Relaxed crystal structures

Sr7Au3 (P63mc), relaxed in PBE:
{"group": "P6_3mc", "cell": {"a": 11.15, "c": 7.217}, "sites": [["Sr", "2b", "1/3", "2/3", 0], ["Sr", "6c", 0.1249, 0.8751, 0.2028], ["Sr", "6c", 0.4577, 0.5423, 0.5237], ["Au", "6c", 0.1883, 0.8117, 0.7885]]}

La7Pt3 (P63mc), relaxed in PBE:
{"group": "P6_3mc", "cell": {"a": 10.389, "c": 6.602}, "sites": [["La", "2b", "1/3", "2/3", 0], ["La", "6c", 0.1266, 0.8734, 0.2151], ["La", "6c", 0.4627, 0.5373, 0.5233], ["Pt", "6c", 0.1883, 0.8117, 0.7675]]}

Sr7Pt3 (P63mc), relaxed in PBE:
{"group": "P6_3mc", "cell": {"a": 10.748, "c": 7.061}, "sites": [["Sr", "2b", "1/3", "2/3", 0], ["Sr", "6c", 0.1253, 0.8747, 0.2179], ["Sr", "6c", 0.4591, 0.5409, 0.5456], ["Pt", "6c", 0.1879, 0.8121, 0.8043]]}

Ca7Pt3 (P63mc), relaxed in PBE:
{"group": "P6_3mc", "cell": {"a": 10.14, "c": 6.502}, "sites": [["Ca", "2b", "1/3", "2/3", 0], ["Ca", "6c", 0.1257, 0.8743, 0.2246], ["Ca", "6c", 0.4601, 0.5399, 0.5314], ["Pt", "6c", 0.1879, 0.8121, 0.7968]]}

Ca6MgPt3 (P63mc), relaxed in PBE:
{"group": "P6_3mc", "cell": {"a": 9.829, "c": 6.56}, "sites": [["Mg", "2b", "1/3", "2/3", 0.95], ["Ca", "6c", 0.126, 0.874, 0.1641], ["Ca", "6c", 0.4648, 0.5352, 0.4709], ["Pt", "6c", 0.1937, 0.8063, 0.7548]]}

Ca6YPt3 (P63mc), relaxed in PBE:
{"group": "P6_3mc", "cell": {"a": 10.088, "c": 6.577}, "sites": [["Y", "2b", "1/3", "2/3", 0], ["Ca", "6c", 0.1264, 0.8736, 0.2325], ["Ca", "6c", 0.4597, 0.5403, 0.5384], ["Pt", "6c", 0.191, 0.809, 0.817]]}

Ca6LuPt3 (P63mc), relaxed in PBE:
{"group": "P6_3mc", "cell": {"a": 10.042, "c": 6.563}, "sites": [["Lu", "2b", "1/3", "2/3", 0], ["Ca", "6c", 0.1266, 0.8734, 0.2346], ["Ca", "6c", 0.4605, 0.5395, 0.539], ["Pt", "6c", 0.192, 0.808, 0.8207]]}

Ca3Lu4Pt3 (P63mc), relaxed in PBE:
{"group": "P6_3mc", "cell": {"a": 10.009, "c": 6.176}, "sites": [["Lu", "2b", "1/3", "2/3", 0], ["Ca", "6c", 0.1303, 0.8697, 0.2279], ["Lu", "6c", 0.458, 0.542, 0.5161], ["Pt", "6c", 0.1951, 0.8049, 0.7703]]}

Sc7As3 (P63mc), relaxed in PBE:
{"group": "P6_3mc", "cell": {"a": 9.188, "c": 5.766}, "sites": [["Sc", "2b", "1/3", "2/3", 0], ["Sc", "6c", 0.1241, 0.8759, 0.1662], ["Sc", "6c", 0.4671, 0.5329, 0.4175], ["As", "6c", 0.1926, 0.8074, 0.7144]]}

Ca7As3 (P63mc), relaxed in PBE:
{"group": "P6_3mc", "cell": {"a": 10.254, "c": 6.587}, "sites": [["Ca", "2b", "1/3", "2/3", 0], ["Ca", "6c", 0.1249, 0.8751, 0.2018], ["Ca", "6c", 0.4599, 0.5401, 0.5041], ["As", "6c", 0.1881, 0.8119, 0.7719]]}

Ca4La3As3 (P63mc), relaxed in PBE:
{"group": "P6_3mc", "cell": {"a": 10.584, "c": 6.424}, "sites": [["Ca", "2b", "1/3", "2/3", 0], ["La", "6c", 0.1287, 0.8713, 0.228], ["Ca", "6c", 0.46, 0.54, 0.5004], ["As", "6c", 0.1881, 0.8119, 0.7576]]}

Ca6Pt3Ge (P63mc), relaxed in PBE:
{"group": "P6_3mc", "cell": {"a": 9.237, "c": 6.801}, "sites": [["Ge", "2b", "1/3", "2/3", 0.853], ["Ca", "6c", 0.128, 0.872, -0.0768], ["Ca", "6c", 0.4668, 0.5332, 0.2289], ["Pt", "6c", 0.2195, 0.7805, 0.5497]]}

Ca6Pt3Sn (P63mc), relaxed in PBE:
{"group": "P6_3mc", "cell": {"a": 9.488, "c": 6.748}, "sites": [["Sn", "2b", "1/3", "2/3", 0.853], ["Ca", "6c", 0.1265, 0.8735, -0.0556], ["Ca", "6c", 0.4667, 0.5333, 0.2489], ["Pt", "6c", 0.2075, 0.7925, 0.557]]}

Ca6ScPt3 (P63mc), relaxed in PBE:
{"group": "P6_3mc", "cell": {"a": 9.923, "c": 6.599}, "sites": [["Sc", "2b", "1/3", "2/3", 0], ["Ca", "6c", 0.127, 0.873, 0.2438], ["Ca", "6c", 0.4621, 0.5379, 0.5476], ["Pt", "6c", 0.1947, 0.8053, 0.8363]]}
